Relaxed structures from a DFT study of the reaction Si2H6(g) → Si2H5* + H* (dissociative adsorption; Si2H5 goes to the Sb atom and H to the Si atom) at the two atoms of one dimer (bare Si and bare Sb) on clean Si(001)-2×1

They can include metastable forms and reference structures, such as a clean host or a free molecule. Learned potentials proposed many of the starting structures, and made any amorphous part.

A slab (H38SbSi113, net moment 1 μB), relaxed in r2SCAN+rVV10 with the first 64 atoms held:
152
Lattice="15.3748 0 0 0 15.3748 0 0 0 27.5" pbc="T T F"
H 1.922 0.789 6
H 5.766 0.789 6
H 9.609 0.789 6
H 13.453 0.789 6
H 1.922 3.055 6
H 5.766 3.055 6
H 9.609 3.055 6
H 13.453 3.055 6
H 1.922 4.633 6
H 5.766 4.633 6
H 9.609 4.633 6
H 13.453 4.633 6
H 1.922 6.899 6
H 5.766 6.899 6
H 9.609 6.899 6
H 13.453 6.899 6
H 1.922 8.476 6
H 5.766 8.476 6
H 9.609 8.476 6
H 13.453 8.476 6
H 1.922 10.742 6
H 5.766 10.742 6
H 9.609 10.742 6
H 13.453 10.742 6
H 1.922 12.32 6
H 5.766 12.32 6
H 9.609 12.32 6
H 13.453 12.32 6
H 1.922 14.586 6
H 5.766 14.586 6
H 9.609 14.586 6
H 13.453 14.586 6
Si 1.922 1.922 6.968
Si 5.766 1.922 6.968
Si 9.609 1.922 6.968
Si 13.453 1.922 6.968
Si 1.922 5.766 6.968
Si 5.766 5.766 6.968
Si 9.609 5.766 6.968
Si 13.453 5.766 6.968
Si 1.922 9.609 6.968
Si 5.766 9.609 6.968
Si 9.609 9.609 6.968
Si 13.453 9.609 6.968
Si 1.922 13.453 6.968
Si 5.766 13.453 6.968
Si 9.609 13.453 6.968
Si 13.453 13.453 6.968
Si 0 1.922 8.327
Si 3.844 1.922 8.327
Si 7.687 1.922 8.327
Si 11.531 1.922 8.327
Si 0 5.766 8.327
Si 3.844 5.766 8.327
Si 7.687 5.766 8.327
Si 11.531 5.766 8.327
Si 0 9.609 8.327
Si 3.844 9.609 8.327
Si 7.687 9.609 8.327
Si 11.531 9.609 8.327
Si 0 13.453 8.327
Si 3.844 13.453 8.327
Si 7.687 13.453 8.327
Si 11.531 13.453 8.327
Si 3.905 0 9.684
Si 7.674 0 9.689
Si 11.586 0 9.692
Si 15.357 0 9.69
Si 3.862 3.842 9.684
Si 7.633 3.844 9.688
Si 11.546 3.844 9.687
Si 15.323 3.841 9.677
Si 3.901 7.687 9.679
Si 7.652 7.687 9.672
Si 11.583 7.687 9.678
Si 15.361 7.687 9.682
Si 3.867 11.534 9.681
Si 7.636 11.532 9.689
Si 11.546 11.531 9.687
Si 15.323 11.534 9.677
Si 1.952 0 10.948
Si 1.897 3.842 10.945
Si 1.95 7.687 10.945
Si 9.617 7.687 10.92
Si 1.902 11.539 10.938
Si 9.635 -0.001 10.965
Si 9.588 3.842 10.963
Si 9.589 11.533 10.965
Si 5.793 0 11.141
Si 5.739 3.836 11.139
Si 13.434 3.822 11.126
Si 5.784 7.686 11.138
Si 13.474 7.686 11.129
Si 5.742 11.539 11.138
Si 13.434 11.55 11.126
Si 13.479 15.372 11.148
Si 9.569 5.786 12.249
Si 9.569 9.587 12.248
Si 1.92 1.923 12.274
Si 9.604 1.922 12.297
Si 1.927 5.765 12.269
Si 1.936 9.618 12.254
Si 1.923 13.452 12.274
Si 9.608 13.453 12.3
Si 5.761 5.758 12.539
Si 13.507 5.752 12.513
Si 5.766 9.615 12.535
Si 13.504 9.621 12.513
Si 5.765 1.918 12.552
Si 13.454 1.919 12.56
Si 5.767 13.458 12.551
Si 13.454 13.452 12.562
Si 11.443 5.65 13.674
Si 11.44 9.715 13.675
Si 3.737 1.816 13.804
Si 11.43 1.783 13.818
Si 0.108 2.028 13.808
Si 7.784 2.017 13.818
Si 0.123 5.649 13.813
Si 7.795 5.672 13.782
Si 3.739 5.869 13.8
Si 3.744 9.509 13.79
Si 0.135 9.727 13.789
Si 7.797 9.698 13.781
Si 0.11 13.343 13.808
Si 7.785 13.356 13.817
Si 3.742 13.565 13.803
Si 11.429 13.58 13.82
Si 0.988 -0.001 14.538
Si 2.858 3.842 14.539
Si 0.991 7.69 14.527
Si 2.871 11.537 14.531
Si 10.489 3.746 14.578
Si 10.499 11.616 14.598
Si 8.661 15.373 14.562
Si 8.142 7.685 14.946
Sb 10.777 7.681 15.133
Si 3.211 0.002 15.26
Si 0.634 3.836 15.276
Si 8.263 3.856 15.263
Si 3.217 7.694 15.251
Si 0.646 11.527 15.264
Si 8.263 11.514 15.262
Si 10.891 15.371 15.274
H 7.703 7.686 16.372
H 14.65 8.43 16.674
H 13.185 10.371 16.678
Si 13.591 9.156 17.428
Si 11.724 7.754 17.53
H 12.015 6.347 17.9
H 10.622 8.282 18.372
H 14.08 9.517 18.78

A slab (H38SbSi113, net moment 1 μB), relaxed in r2SCAN+rVV10 with the first 64 atoms held:
152
Lattice="15.3748 0 0 0 15.3748 0 0 0 27.5" pbc="T T F"
H 1.922 0.789 6
H 5.766 0.789 6
H 9.609 0.789 6
H 13.453 0.789 6
H 1.922 3.055 6
H 5.766 3.055 6
H 9.609 3.055 6
H 13.453 3.055 6
H 1.922 4.633 6
H 5.766 4.633 6
H 9.609 4.633 6
H 13.453 4.633 6
H 1.922 6.899 6
H 5.766 6.899 6
H 9.609 6.899 6
H 13.453 6.899 6
H 1.922 8.476 6
H 5.766 8.476 6
H 9.609 8.476 6
H 13.453 8.476 6
H 1.922 10.742 6
H 5.766 10.742 6
H 9.609 10.742 6
H 13.453 10.742 6
H 1.922 12.32 6
H 5.766 12.32 6
H 9.609 12.32 6
H 13.453 12.32 6
H 1.922 14.586 6
H 5.766 14.586 6
H 9.609 14.586 6
H 13.453 14.586 6
Si 1.922 1.922 6.968
Si 5.766 1.922 6.968
Si 9.609 1.922 6.968
Si 13.453 1.922 6.968
Si 1.922 5.766 6.968
Si 5.766 5.766 6.968
Si 9.609 5.766 6.968
Si 13.453 5.766 6.968
Si 1.922 9.609 6.968
Si 5.766 9.609 6.968
Si 9.609 9.609 6.968
Si 13.453 9.609 6.968
Si 1.922 13.453 6.968
Si 5.766 13.453 6.968
Si 9.609 13.453 6.968
Si 13.453 13.453 6.968
Si 0 1.922 8.327
Si 3.844 1.922 8.327
Si 7.687 1.922 8.327
Si 11.531 1.922 8.327
Si 0 5.766 8.327
Si 3.844 5.766 8.327
Si 7.687 5.766 8.327
Si 11.531 5.766 8.327
Si 0 9.609 8.327
Si 3.844 9.609 8.327
Si 7.687 9.609 8.327
Si 11.531 9.609 8.327
Si 0 13.453 8.327
Si 3.844 13.453 8.327
Si 7.687 13.453 8.327
Si 11.531 13.453 8.327
Si 3.909 -0.001 9.682
Si 11.586 0.001 9.691
Si 15.355 0.001 9.691
Si 3.868 3.842 9.685
Si 7.638 3.845 9.693
Si 11.543 3.843 9.69
Si 15.319 3.841 9.678
Si 3.906 7.688 9.679
Si 7.655 7.687 9.675
Si 11.579 7.686 9.68
Si 15.357 7.687 9.683
Si 3.865 11.533 9.681
Si 7.629 11.531 9.684
Si 11.545 11.531 9.682
Si 15.321 11.535 9.674
Si 7.676 15.372 9.689
Si 1.954 0.001 10.941
Si 1.898 3.84 10.938
Si 1.952 7.686 10.938
Si 9.616 7.67 10.93
Si 1.898 11.536 10.936
Si 9.636 0.007 10.966
Si 9.589 3.836 10.973
Si 9.584 11.528 10.951
Si 5.796 0.005 11.141
Si 5.743 3.839 11.145
Si 13.433 3.824 11.128
Si 5.786 7.684 11.14
Si 13.47 7.682 11.129
Si 5.738 11.538 11.14
Si 13.433 11.554 11.121
Si 13.476 0.01 11.15
Si 9.559 9.585 12.237
Si 1.925 1.922 12.271
Si 9.623 1.917 12.311
Si 1.932 5.762 12.262
Si 9.577 5.775 12.271
Si 1.93 9.613 12.255
Si 9.603 13.446 12.284
Si 1.922 13.453 12.269
Si 5.779 5.763 12.548
Si 13.487 5.751 12.523
Si 5.761 9.615 12.54
Si 13.5 9.624 12.503
Si 5.785 1.918 12.557
Si 13.438 1.926 12.572
Si 5.767 13.459 12.551
Si 13.453 13.459 12.555
Si 11.433 5.606 13.698
Si 11.435 9.723 13.663
Si 3.749 1.814 13.797
Si 11.41 1.863 13.829
Si 0.105 2.029 13.8
Si 7.797 2.056 13.837
Si 0.123 5.643 13.794
Si 7.807 5.657 13.803
Si 3.746 5.874 13.796
Si 3.735 9.504 13.799
Si 0.125 9.722 13.788
Si 7.795 9.701 13.785
Si 0.107 13.344 13.805
Si 7.79 13.375 13.813
Si 3.739 13.561 13.806
Si 11.432 13.615 13.821
Si 0.992 0.001 14.535
Si 8.678 0.029 14.548
Si 2.869 3.843 14.531
Si 0.979 7.682 14.539
Si 2.852 11.532 14.537
Si 10.469 11.649 14.54
Si 10.635 3.79 14.901
Si 8.154 7.687 14.948
Sb 10.795 7.692 15.113
Si 3.215 0.004 15.257
Si 10.902 0.034 15.257
Si 0.645 3.837 15.26
Si 8.274 3.867 15.317
Si 3.214 7.687 15.264
Si 0.623 11.526 15.266
Si 8.26 11.531 15.25
H 7.725 7.703 16.378
H 14.776 8.052 16.574
H 14.029 5.763 16.877
Si 13.989 7.13 17.449
Si 11.765 7.848 17.491
H 11.597 9.268 17.889
H 10.916 6.978 18.342
H 14.574 7.14 18.812

A slab (H38SbSi113, net moment 1 μB), relaxed in r2SCAN+rVV10 with the first 64 atoms held:
152
Lattice="15.3748 0 0 0 15.3748 0 0 0 27.5" pbc="T T F"
H 1.922 0.789 6
H 5.766 0.789 6
H 9.609 0.789 6
H 13.453 0.789 6
H 1.922 3.055 6
H 5.766 3.055 6
H 9.609 3.055 6
H 13.453 3.055 6
H 1.922 4.633 6
H 5.766 4.633 6
H 9.609 4.633 6
H 13.453 4.633 6
H 1.922 6.899 6
H 5.766 6.899 6
H 9.609 6.899 6
H 13.453 6.899 6
H 1.922 8.476 6
H 5.766 8.476 6
H 9.609 8.476 6
H 13.453 8.476 6
H 1.922 10.742 6
H 5.766 10.742 6
H 9.609 10.742 6
H 13.453 10.742 6
H 1.922 12.32 6
H 5.766 12.32 6
H 9.609 12.32 6
H 13.453 12.32 6
H 1.922 14.586 6
H 5.766 14.586 6
H 9.609 14.586 6
H 13.453 14.586 6
Si 1.922 1.922 6.968
Si 5.766 1.922 6.968
Si 9.609 1.922 6.968
Si 13.453 1.922 6.968
Si 1.922 5.766 6.968
Si 5.766 5.766 6.968
Si 9.609 5.766 6.968
Si 13.453 5.766 6.968
Si 1.922 9.609 6.968
Si 5.766 9.609 6.968
Si 9.609 9.609 6.968
Si 13.453 9.609 6.968
Si 1.922 13.453 6.968
Si 5.766 13.453 6.968
Si 9.609 13.453 6.968
Si 13.453 13.453 6.968
Si 0 1.922 8.327
Si 3.844 1.922 8.327
Si 7.687 1.922 8.327
Si 11.531 1.922 8.327
Si 0 5.766 8.327
Si 3.844 5.766 8.327
Si 7.687 5.766 8.327
Si 11.531 5.766 8.327
Si 0 9.609 8.327
Si 3.844 9.609 8.327
Si 7.687 9.609 8.327
Si 11.531 9.609 8.327
Si 0 13.453 8.327
Si 3.844 13.453 8.327
Si 7.687 13.453 8.327
Si 11.531 13.453 8.327
Si 3.905 0 9.684
Si 7.674 0 9.689
Si 11.587 0 9.691
Si 15.358 0 9.69
Si 3.867 3.841 9.681
Si 7.635 3.843 9.687
Si 11.546 3.844 9.686
Si 15.323 3.84 9.677
Si 3.9 7.688 9.68
Si 7.651 7.688 9.671
Si 11.583 7.688 9.678
Si 15.36 7.688 9.682
Si 3.862 11.532 9.683
Si 7.635 11.531 9.689
Si 11.545 11.531 9.688
Si 15.322 11.534 9.678
Si 1.901 3.834 10.938
Si 1.949 7.687 10.945
Si 9.617 7.69 10.919
Si 1.897 11.531 10.945
Si 1.952 15.372 10.949
Si 9.636 0.002 10.964
Si 9.588 3.843 10.962
Si 9.588 11.535 10.966
Si 5.794 0 11.141
Si 13.479 -0.001 11.148
Si 5.742 3.836 11.138
Si 13.434 3.824 11.125
Si 5.784 7.686 11.138
Si 13.474 7.69 11.129
Si 5.739 11.538 11.137
Si 13.433 11.552 11.127
Si 9.568 5.789 12.245
Si 1.921 1.921 12.275
Si 9.607 1.924 12.298
Si 1.934 5.756 12.253
Si 1.928 9.609 12.27
Si 9.568 9.589 12.25
Si 1.923 13.45 12.275
Si 9.606 13.456 12.299
Si 5.766 5.758 12.537
Si 13.506 5.754 12.511
Si 5.761 9.615 12.537
Si 13.505 9.623 12.517
Si 5.77 1.917 12.552
Si 13.456 1.921 12.559
Si 5.764 13.457 12.551
Si 13.454 13.455 12.563
Si 11.44 5.665 13.67
Si 11.441 9.727 13.676
Si 3.742 1.809 13.801
Si 11.432 1.789 13.818
Si 0.108 2.029 13.81
Si 7.787 2.022 13.82
Si 0.135 5.648 13.789
Si 7.798 5.674 13.782
Si 3.742 5.866 13.788
Si 3.741 9.506 13.801
Si 0.124 9.727 13.814
Si 7.793 9.701 13.782
Si 0.11 13.345 13.808
Si 7.783 13.361 13.817
Si 3.739 13.556 13.805
Si 11.427 13.589 13.819
Si 0.989 -0.001 14.537
Si 2.869 3.838 14.528
Si 0.991 7.685 14.526
Si 2.86 11.531 14.542
Si 8.661 0.002 14.563
Si 10.498 3.756 14.579
Si 10.49 11.628 14.59
Si 8.14 7.688 14.945
Sb 10.775 7.692 15.133
Si 3.216 7.681 15.25
Si 10.891 0.004 15.276
Si 0.645 3.846 15.264
Si 8.272 3.861 15.266
Si 0.636 11.537 15.278
Si 8.257 11.519 15.259
Si 3.212 15.372 15.259
H 7.701 7.685 16.372
H 13.153 4.965 16.66
H 14.63 6.898 16.666
Si 13.571 6.171 17.417
Si 11.711 7.583 17.533
H 12.01 8.983 17.923
H 10.603 7.049 18.363
H 14.06 5.796 18.765

A slab (H38SbSi113, net moment 1 μB), relaxed in r2SCAN+rVV10 with the first 64 atoms held:
152
Lattice="15.3748 0 0 0 15.3748 0 0 0 27.5" pbc="T T F"
H 1.922 0.789 6
H 5.766 0.789 6
H 9.609 0.789 6
H 13.453 0.789 6
H 1.922 3.055 6
H 5.766 3.055 6
H 9.609 3.055 6
H 13.453 3.055 6
H 1.922 4.633 6
H 5.766 4.633 6
H 9.609 4.633 6
H 13.453 4.633 6
H 1.922 6.899 6
H 5.766 6.899 6
H 9.609 6.899 6
H 13.453 6.899 6
H 1.922 8.476 6
H 5.766 8.476 6
H 9.609 8.476 6
H 13.453 8.476 6
H 1.922 10.742 6
H 5.766 10.742 6
H 9.609 10.742 6
H 13.453 10.742 6
H 1.922 12.32 6
H 5.766 12.32 6
H 9.609 12.32 6
H 13.453 12.32 6
H 1.922 14.586 6
H 5.766 14.586 6
H 9.609 14.586 6
H 13.453 14.586 6
Si 1.922 1.922 6.968
Si 5.766 1.922 6.968
Si 9.609 1.922 6.968
Si 13.453 1.922 6.968
Si 1.922 5.766 6.968
Si 5.766 5.766 6.968
Si 9.609 5.766 6.968
Si 13.453 5.766 6.968
Si 1.922 9.609 6.968
Si 5.766 9.609 6.968
Si 9.609 9.609 6.968
Si 13.453 9.609 6.968
Si 1.922 13.453 6.968
Si 5.766 13.453 6.968
Si 9.609 13.453 6.968
Si 13.453 13.453 6.968
Si 0 1.922 8.327
Si 3.844 1.922 8.327
Si 7.687 1.922 8.327
Si 11.531 1.922 8.327
Si 0 5.766 8.327
Si 3.844 5.766 8.327
Si 7.687 5.766 8.327
Si 11.531 5.766 8.327
Si 0 9.609 8.327
Si 3.844 9.609 8.327
Si 7.687 9.609 8.327
Si 11.531 9.609 8.327
Si 0 13.453 8.327
Si 3.844 13.453 8.327
Si 7.687 13.453 8.327
Si 11.531 13.453 8.327
Si 3.904 0 9.684
Si 7.676 0 9.688
Si 11.589 0 9.691
Si 15.358 0 9.691
Si 3.861 3.843 9.683
Si 7.634 3.844 9.688
Si 11.547 3.844 9.687
Si 15.323 3.841 9.678
Si 3.899 7.687 9.68
Si 7.652 7.687 9.671
Si 11.584 7.687 9.678
Si 15.36 7.687 9.683
Si 3.866 11.534 9.68
Si 7.636 11.532 9.688
Si 11.547 11.531 9.687
Si 15.323 11.534 9.678
Si 1.897 3.843 10.946
Si 1.948 7.687 10.946
Si 9.617 7.686 10.919
Si 1.901 11.54 10.939
Si 1.952 0.002 10.95
Si 9.637 -0.001 10.964
Si 9.588 3.841 10.963
Si 9.589 11.533 10.964
Si 5.794 0 11.139
Si 13.48 -0.001 11.149
Si 5.739 3.837 11.136
Si 13.434 3.822 11.128
Si 5.784 7.686 11.137
Si 13.474 7.686 11.13
Si 5.741 11.538 11.136
Si 13.434 11.551 11.127
Si 9.568 5.787 12.249
Si 9.568 9.587 12.246
Si 1.925 1.925 12.276
Si 9.605 1.921 12.297
Si 1.927 5.766 12.271
Si 1.935 9.618 12.255
Si 1.925 13.453 12.276
Si 9.609 13.453 12.299
Si 5.765 1.918 12.548
Si 5.76 5.758 12.538
Si 13.506 5.752 12.516
Si 5.766 9.615 12.534
Si 13.504 9.62 12.514
Si 5.767 13.457 12.548
Si 13.455 1.918 12.563
Si 13.454 13.453 12.564
Si 11.442 5.649 13.675
Si 11.438 9.715 13.673
Si 3.742 1.819 13.806
Si 11.429 1.783 13.82
Si 0.11 2.026 13.808
Si 7.783 2.016 13.815
Si 0.123 5.647 13.814
Si 7.794 5.674 13.782
Si 3.74 5.868 13.801
Si 3.744 9.509 13.79
Si 0.134 9.726 13.79
Si 7.797 9.698 13.78
Si 0.11 13.345 13.809
Si 7.785 13.356 13.815
Si 3.746 13.563 13.804
Si 11.429 13.582 13.821
Si 2.86 3.843 14.543
Si 0.991 7.689 14.527
Si 2.872 11.536 14.532
Si 0.996 15.373 14.535
Si 10.484 3.746 14.578
Si 10.495 11.617 14.592
Si 8.657 15.373 14.563
Si 8.142 7.686 14.946
Sb 10.777 7.682 15.133
Si 3.216 7.694 15.25
Si 3.218 0.002 15.259
Si 0.635 3.835 15.277
Si 8.256 3.855 15.259
Si 0.646 11.528 15.263
Si 8.261 11.515 15.26
Si 10.886 15.372 15.277
H 7.703 7.687 16.373
H 13.16 10.39 16.631
H 14.656 8.472 16.693
Si 13.577 9.201 17.415
Si 11.728 7.775 17.528
H 12.039 6.374 17.907
H 10.62 8.293 18.368
H 14.04 9.603 18.765
